Relaxed structures: I4/m Ga2Te5(121) on F-43m ZnTe(100)

2 cells of Ga2Te5(121) on 8 of ZnTe(100), with [11-3] along [001]; the film is strained by +4.0% and +2.7% in the plane and −1.2% along its normal. The learned potential PET-MAD placed the film on the substrate, for up to three pairs of terminations. DFT then relaxed up to 6 Å on each side of the interface, with the rest of the substrate held and the rest of the film rigid, and the same atoms of each slab alone.

The interface (28 Ga, 118 Te and 48 Zn atoms), relaxed in r2SCAN+rVV10:
194
Lattice="-8.606 -8.606 0 4.303 -12.909 0 0 0 51.2" pbc="T T F"
Te -4.301 -19.076 6.646
Zn -0.003 -17.206 6.599
Te -4.299 -15.338 6.643
Te 0.002 -14.773 6.646
Zn -4.306 -12.903 6.599
Zn 4.3 -12.903 6.599
Te 0.004 -11.035 6.643
Te -4.301 -10.47 6.646
Zn -0.003 -8.6 6.599
Te -4.299 -6.732 6.643
Te 0.002 -6.167 6.646
Te 0.004 -2.429 6.643
Zn -6.45 -15.06 8.236
Zn -2.15 -15.058 8.237
Zn -6.453 -10.755 8.237
Zn -2.147 -10.757 8.236
Zn 2.153 -10.755 8.237
Zn -6.45 -6.454 8.236
Zn -2.15 -6.452 8.237
Zn -2.148 -2.151 8.236
Te -2.138 -17.211 9.773
Te -6.441 -12.908 9.773
Te -2.165 -12.907 9.773
Te 2.165 -12.908 9.773
Te -6.468 -8.604 9.773
Te -2.138 -8.605 9.773
Te 2.138 -8.604 9.773
Te -2.165 -4.301 9.773
Zn -4.303 -17.212 11.298
Zn -4.303 -12.909 11.298
Zn 0 -12.909 11.298
Zn -4.303 -8.606 11.298
Zn 0 -8.606 11.298
Zn -4.303 -4.303 11.298
Zn 0 -4.303 11.298
Zn 0 0 11.298
Te -4.303 -19.363 12.819
Te -4.303 -15.06 12.819
Te 0 -15.06 12.819
Te -4.303 -10.758 12.819
Te 0 -10.757 12.819
Te -4.303 -6.454 12.819
Te 0 -6.454 12.819
Te 0 -2.151 12.819
Zn -2.151 -15.06 14.341
Zn -6.455 -10.758 14.341
Zn -2.152 -10.758 14.341
Zn 2.152 -10.757 14.341
Zn -6.455 -6.455 14.341
Zn -2.151 -6.454 14.341
Zn 2.151 -6.454 14.341
Zn -2.151 -2.151 14.341
Te -2.152 -17.212 15.862
Te -6.455 -12.909 15.862
Te -2.151 -12.909 15.862
Te 2.152 -12.909 15.862
Te -6.455 -8.606 15.862
Te -2.151 -8.606 15.862
Te 2.152 -8.606 15.862
Te -2.151 -4.303 15.862
Zn -4.303 -17.212 17.383
Zn -4.303 -12.909 17.383
Zn 0 -12.909 17.383
Zn -4.303 -8.606 17.383
Zn 0 -8.606 17.383
Zn -4.303 -4.303 17.383
Zn 0 -4.303 17.383
Zn 0 0 17.383
Te -4.307 -19.332 18.855
Te -0.017 -15.065 18.89
Te -4.291 -15.046 18.938
Te -0.02 -10.77 18.914
Te -4.317 -10.748 18.922
Te -4.323 -6.468 18.936
Te 0.077 -6.465 18.914
Te -0.033 -2.171 18.865
Zn -2.084 -6.265 20.303
Zn -2.219 -19.061 20.413
Zn -6.517 -10.927 20.373
Zn 2.183 -10.656 20.39
Zn -2.185 -2.23 20.407
Zn -2.126 -15.117 20.468
Zn -2.181 -10.776 20.452
Zn -6.405 -15.034 20.553
Te -6.655 -8.514 21.703
Te 2.469 -12.922 21.829
Te -2.134 -12.945 22.003
Te 1.933 -8.617 21.981
Te -2.386 -4.348 21.957
Te -2.089 -17.134 22.143
Te -6.264 -12.841 22.094
Te -1.995 -8.729 22.128
Zn 0.217 -12.305 22.748
Zn -0.071 -3.925 22.85
Zn -4.393 -8.534 22.876
Zn -4.428 -17.22 23.256
Ga -7.536 -8.444 24.221
Te -0.77 -1.698 24.45
Ga -1.72 -9.892 24.627
Te -5.755 -15.337 24.98
Te 0.646 -10.931 25.04
Te 0.094 -16.917 25.145
Te -2.169 -13.928 25.09
Te -3.927 -19.01 25.339
Te -3.625 -11.545 25.392
Te -5.165 -8.592 25.377
Te 0.687 -3.845 25.631
Ga 1.013 -8.391 25.88
Te -1.539 -7.563 25.88
Ga -5.61 -6.008 26.002
Ga -5.145 -15.087 27.532
Ga -3.292 -4.081 27.544
Te -2.473 -15.118 27.736
Te -0.627 -4.622 27.987
Te -1.235 -10.97 28.317
Te -7.671 -8.986 28.263
Te 3.398 -10.87 28.444
Te -2.85 -8.447 28.488
Te 1.761 -8.332 28.465
Te -4.801 -6.016 28.561
Te -5.435 -12.684 28.799
Te 1.067 -14.662 28.869
Ga -2.832 -12.901 29.173
Ga -0.669 -2.241 29.2
Ga -0.245 -11.159 30.732
Ga -6.699 -9.008 30.732
Te 2.355 -11.658 31.039
Te -4.1 -9.507 31.039
Te -4.734 -15.971 31.395
Te -2.583 -5.214 31.395
Te -0.065 -15.627 31.511
Te -6.52 -13.475 31.511
Te -1.838 -13.105 31.637
Te 0.313 -2.347 31.637
Te -2.477 -19.574 31.999
Te -0.326 -8.816 31.999
Ga 2.275 -9.312 32.301
Ga -4.179 -7.16 32.301
Ga -3.78 -16.047 33.871
Ga -1.629 -5.29 33.871
Te -1.181 -16.546 34.178
Te 0.971 -5.789 34.178
Te 0.336 -12.253 34.534
Te -6.118 -10.102 34.534
Te -3.601 -20.514 34.649
Te -1.45 -9.757 34.649
Te -5.374 -17.992 34.776
Te -3.222 -7.235 34.776
Te -3.862 -13.704 35.138
Te -1.71 -2.947 35.138
Ga -1.26 -14.2 35.44
Ga 0.891 -3.442 35.44
Ga 1.29 -12.329 37.01
Ga -5.165 -10.177 37.01
Te 3.889 -12.828 37.316
Te -2.565 -10.676 37.316
Te -3.199 -17.141 37.673
Te -1.048 -6.383 37.673
Te -4.985 -14.645 37.788
Te -2.834 -3.887 37.788
Te -0.303 -14.274 37.914
Te -6.758 -12.123 37.914
Te 1.209 -9.986 38.276
Te -5.246 -7.834 38.276
Ga -4.796 -19.087 38.578
Ga -2.644 -8.33 38.578
Ga -2.246 -17.217 40.148
Ga -0.094 -6.459 40.148
Te -6.118 -15.517 40.489
Te -3.967 -4.76 40.489
Te 1.805 -13.374 40.86
Te -4.649 -11.223 40.86
Te 0.043 -11.01 40.882
Te -6.411 -8.859 40.882
Te -3.814 -19.139 41.022
Te -1.662 -8.382 41.022
Te -2.379 -14.895 41.501
Te -0.227 -4.137 41.501
Ga 0.298 -15.355 41.82
Ga -6.156 -13.203 41.82
Ga 2.586 -13.364 43.448
Ga -3.869 -11.213 43.448
Te -1.203 -11.625 43.574
Te -7.657 -9.474 43.574
Ga -3.678 -19.782 43.872
Ga -1.526 -9.025 43.872
Te -3.155 -15.971 43.961
Te -1.003 -5.214 43.961
Te -1.599 -18.296 44.171
Te 0.552 -7.539 44.171
Te 1.152 -15.394 44.252
Te -5.302 -13.243 44.252
Te 2.492 -11.032 44.618
Te -3.963 -8.881 44.618

The strained slab of I4/m Ga2Te5(121) alone (28 Ga and 70 Te atoms), relaxed in r2SCAN+rVV10:
98
Lattice="-8.606 -8.606 0 4.303 -12.909 0 0 0 33.6" pbc="T T F"
Te 1.011 -10.568 6.834
Te -5.444 -8.416 6.834
Te -6.201 -14.843 7.203
Te -4.051 -4.085 7.204
Te 3 -14.107 7.289
Te -3.455 -11.954 7.29
Te -1.894 -14.271 7.521
Ga -1.424 -10.406 7.549
Ga -7.879 -8.257 7.549
Te 0.258 -3.514 7.522
Te -3.885 -18.575 7.883
Te -1.732 -7.816 7.883
Ga 0.928 -8.24 8.015
Ga -5.527 -6.089 8.015
Ga -5.368 -14.894 9.643
Ga -3.216 -4.137 9.643
Te -2.692 -15.308 9.976
Te -0.54 -4.551 9.977
Te -1.247 -11.086 10.439
Te -7.702 -8.935 10.439
Te 3.482 -10.618 10.552
Te -2.97 -8.466 10.553
Te 1.717 -8.258 10.6
Te -4.737 -6.107 10.6
Te 1.032 -14.722 10.977
Te -5.422 -12.57 10.977
Ga -2.847 -12.982 11.331
Ga -0.695 -2.225 11.331
Ga -0.247 -11.143 12.876
Ga -6.702 -8.992 12.876
Te 2.352 -11.642 13.182
Te -4.102 -9.491 13.182
Te -4.737 -15.955 13.539
Te -2.585 -5.198 13.539
Te -0.068 -15.611 13.654
Te -6.522 -13.459 13.654
Te -1.841 -13.089 13.78
Te 0.311 -2.331 13.78
Te -2.48 -19.558 14.143
Te -0.328 -8.8 14.143
Ga 2.273 -9.296 14.444
Ga -4.182 -7.144 14.444
Ga -3.783 -16.031 16.015
Ga -1.631 -5.274 16.015
Te -1.183 -16.53 16.321
Te 0.968 -5.773 16.321
Te 0.334 -12.237 16.677
Te -6.121 -10.086 16.677
Te -3.603 -20.498 16.793
Te -1.452 -9.741 16.793
Te -5.376 -17.976 16.919
Te -3.225 -7.219 16.919
Te -3.864 -13.688 17.281
Te -1.713 -2.931 17.281
Ga -1.263 -14.184 17.583
Ga 0.889 -3.426 17.583
Ga 1.288 -12.313 19.153
Ga -5.167 -10.161 19.153
Te 3.887 -12.812 19.46
Te -2.568 -10.66 19.46
Te -3.202 -17.125 19.816
Te -1.05 -6.367 19.816
Te -4.988 -14.629 19.931
Te -2.836 -3.871 19.931
Te -0.306 -14.258 20.058
Te -6.76 -12.107 20.058
Te 1.206 -9.97 20.42
Te -5.248 -7.818 20.42
Ga -4.798 -19.071 20.722
Ga -2.647 -8.314 20.722
Ga -2.248 -17.201 22.292
Ga -0.097 -6.443 22.292
Te -6.121 -15.501 22.633
Te -3.97 -4.744 22.633
Te 1.803 -13.358 23.004
Te -4.652 -11.207 23.004
Te 0.041 -10.994 23.026
Te -6.414 -8.843 23.026
Te -3.816 -19.123 23.166
Te -1.665 -8.366 23.166
Te -2.381 -14.879 23.644
Te -0.229 -4.121 23.644
Ga 0.296 -15.339 23.964
Ga -6.159 -13.187 23.964
Ga 2.583 -13.348 25.592
Ga -3.871 -11.197 25.592
Te -1.205 -11.609 25.717
Te -7.66 -9.457 25.717
Ga -3.68 -19.766 26.015
Ga -1.529 -9.009 26.015
Te -3.157 -15.955 26.105
Te -1.006 -5.198 26.105
Te -1.602 -18.28 26.315
Te 0.55 -7.523 26.315
Te 1.15 -15.378 26.396
Te -5.305 -13.227 26.396
Te 2.489 -11.016 26.761
Te -3.965 -8.865 26.761

The interface (28 Ga, 118 Te and 48 Zn atoms), relaxed in r2SCAN+rVV10:
194
Lattice="-8.606 -8.606 0 4.303 -12.909 0 0 0 53.76" pbc="T T F"
Te -4.298 -15.077 6.669
Te 0.006 -10.774 6.669
Te -4.298 -6.471 6.669
Te 0.006 -2.168 6.669
Zn -5.872 -15.054 8.596
Zn -2.727 -15.051 8.601
Zn -1.569 -10.751 8.596
Zn -7.03 -10.748 8.601
Zn 1.576 -10.748 8.601
Zn -5.872 -6.448 8.596
Zn -2.727 -6.445 8.601
Zn -1.569 -2.145 8.596
Te -2.15 -17.208 9.989
Te -6.453 -12.905 9.989
Te -2.152 -12.899 9.992
Te 2.153 -12.905 9.989
Te -6.455 -8.597 9.992
Te -2.15 -8.602 9.989
Te 2.151 -8.596 9.992
Te -2.152 -4.293 9.992
Zn -4.303 -21.494 11.53
Zn -4.302 -17.234 11.527
Zn 0 -17.191 11.53
Zn -4.303 -12.888 11.53
Zn 0.001 -12.931 11.527
Zn -4.302 -8.628 11.527
Zn 0 -8.585 11.53
Zn 0.001 -4.325 11.527
Te -4.303 -19.363 13.041
Te -4.303 -15.06 13.041
Te 0 -15.06 13.041
Te -4.303 -10.758 13.041
Te 0 -10.757 13.041
Te -4.303 -6.454 13.041
Te 0 -6.454 13.041
Te 0 -2.151 13.041
Zn -2.151 -15.06 14.563
Zn -6.455 -10.758 14.563
Zn -2.152 -10.758 14.563
Zn 2.152 -10.757 14.563
Zn -6.455 -6.455 14.563
Zn -2.151 -6.454 14.563
Zn 2.151 -6.454 14.563
Zn -2.151 -2.151 14.563
Te -2.152 -17.212 16.084
Te -6.455 -12.909 16.084
Te -2.151 -12.909 16.084
Te 2.152 -12.909 16.084
Te -6.455 -8.606 16.084
Te -2.151 -8.606 16.084
Te 2.152 -8.606 16.084
Te -2.151 -4.303 16.084
Zn -4.303 -17.212 17.605
Zn -4.303 -12.909 17.605
Zn 0 -12.909 17.605
Zn -4.303 -8.606 17.605
Zn 0 -8.606 17.605
Zn -4.303 -4.303 17.605
Zn 0 -4.303 17.605
Zn 0 0 17.605
Te -4.303 -19.363 19.127
Te -4.303 -15.06 19.127
Te 0 -15.06 19.127
Te -4.303 -10.758 19.127
Te 0 -10.757 19.127
Te -4.303 -6.454 19.127
Te 0 -6.454 19.127
Te 0 -2.151 19.127
Zn -2.164 -15.079 20.623
Zn -6.434 -15.013 20.632
Zn 2.154 -10.761 20.64
Zn -6.468 -10.739 20.63
Zn -2.146 -10.735 20.644
Zn -6.448 -6.481 20.654
Zn -2.162 -6.476 20.658
Zn -2.143 -2.2 20.653
Te -2.138 -12.925 22.143
Te 2.185 -12.941 22.124
Te 2.055 -8.566 22.109
Te -2.062 -17.204 22.178
Te -6.439 -12.858 22.21
Te -6.511 -8.629 22.199
Te -2.143 -8.618 22.178
Te -2.24 -4.34 22.195
Zn -4.316 -17.684 23.245
Zn -4.234 -12.342 23.511
Zn -0.059 -4.886 23.469
Zn -4.32 -8.588 23.645
Zn -0.003 -12.876 23.656
Zn 4.26 -12.793 23.76
Zn -0.05 -8.481 23.839
Zn -0.064 -17.226 23.965
Te 0.623 -14.953 25.054
Te 0.295 -10.758 25.115
Te -4.694 -19.232 25.225
Te -4.361 -6.615 25.326
Te -4.242 -10.612 25.386
Te 0.075 -6.451 25.38
Ga -6.736 -7.155 26.278
Te -8.051 -9.498 26.459
Ga -1.756 -10.755 26.623
Te -5.215 -15.204 27.516
Te -6.601 -11.73 27.451
Te -0.488 -14.858 27.734
Te -2.701 -4.331 27.688
Te -2.504 -12.839 27.886
Te -0.964 -8.452 28.113
Te -2.68 -18.597 28.443
Ga 1.618 -8.1 28.608
Ga -4.512 -5.518 29.031
Te 0.885 -4.462 29.914
Ga -4.196 -15.355 29.979
Ga -1.777 -4.416 30.103
Te -1.611 -15.817 30.555
Te -0.033 -11.589 30.731
Te -1.721 -9.241 30.787
Te -6.477 -9.104 30.776
Te -3.986 -19.739 30.971
Te 2.661 -8.535 30.967
Te -3.278 -6.404 31.086
Te -4.263 -13.006 31.354
Te -2.057 -2.124 31.409
Ga -1.687 -13.458 31.706
Ga 0.552 -2.466 31.667
Ga 0.885 -11.546 33.262
Ga -5.569 -9.395 33.262
Te 3.485 -12.045 33.569
Te -2.97 -9.894 33.569
Te -3.604 -16.358 33.925
Te -1.453 -5.601 33.925
Te 1.064 -16.013 34.04
Te -5.39 -13.862 34.04
Te -0.708 -13.491 34.166
Te -7.163 -11.34 34.166
Te 0.804 -9.203 34.529
Te -5.651 -7.052 34.529
Ga -5.201 -18.305 34.831
Ga -3.049 -7.547 34.831
Ga -2.65 -16.434 36.401
Ga -0.499 -5.676 36.401
Te -0.051 -16.933 36.707
Te -6.505 -14.781 36.707
Te 1.466 -12.64 37.064
Te -4.988 -10.488 37.064
Te -0.32 -10.144 37.179
Te -6.774 -7.992 37.179
Te -4.244 -18.379 37.305
Te -2.092 -7.622 37.305
Te -2.732 -14.091 37.667
Te -0.58 -3.333 37.667
Ga -0.13 -14.586 37.969
Ga -6.585 -12.435 37.969
Ga 2.42 -12.716 39.539
Ga -4.035 -10.564 39.539
Te -1.435 -11.063 39.846
Te -7.89 -8.912 39.846
Te -2.07 -17.528 40.202
Te 0.082 -6.77 40.202
Te -3.855 -15.031 40.318
Te -1.704 -4.274 40.318
Te 0.826 -14.661 40.444
Te -5.628 -12.509 40.444
Te 2.339 -10.373 40.806
Te -4.116 -8.221 40.806
Ga -3.666 -19.474 41.108
Ga -1.515 -8.717 41.108
Ga -1.116 -17.603 42.678
Ga 1.036 -6.846 42.678
Te -4.989 -15.904 43.019
Te -2.837 -5.146 43.019
Te 2.935 -13.761 43.39
Te -3.519 -11.61 43.39
Te 1.173 -11.397 43.412
Te -5.282 -9.246 43.412
Te -2.684 -19.526 43.552
Te -0.533 -8.769 43.552
Te -1.249 -15.282 44.031
Te 0.903 -4.524 44.031
Ga 1.428 -15.741 44.35
Ga -5.026 -13.59 44.35
Ga -2.739 -11.599 45.978
Ga -0.588 -0.842 45.978
Te -0.073 -12.012 46.103
Te -6.527 -9.86 46.103
Ga -0.396 -9.411 46.401
Ga -6.851 -7.26 46.401
Te -2.025 -16.358 46.491
Te 0.127 -5.601 46.491
Te 1.682 -7.926 46.701
Te -4.772 -5.774 46.701
Te -4.172 -13.629 46.782
Te -2.021 -2.872 46.782
Te 3.622 -11.419 47.147
Te -2.833 -9.267 47.147
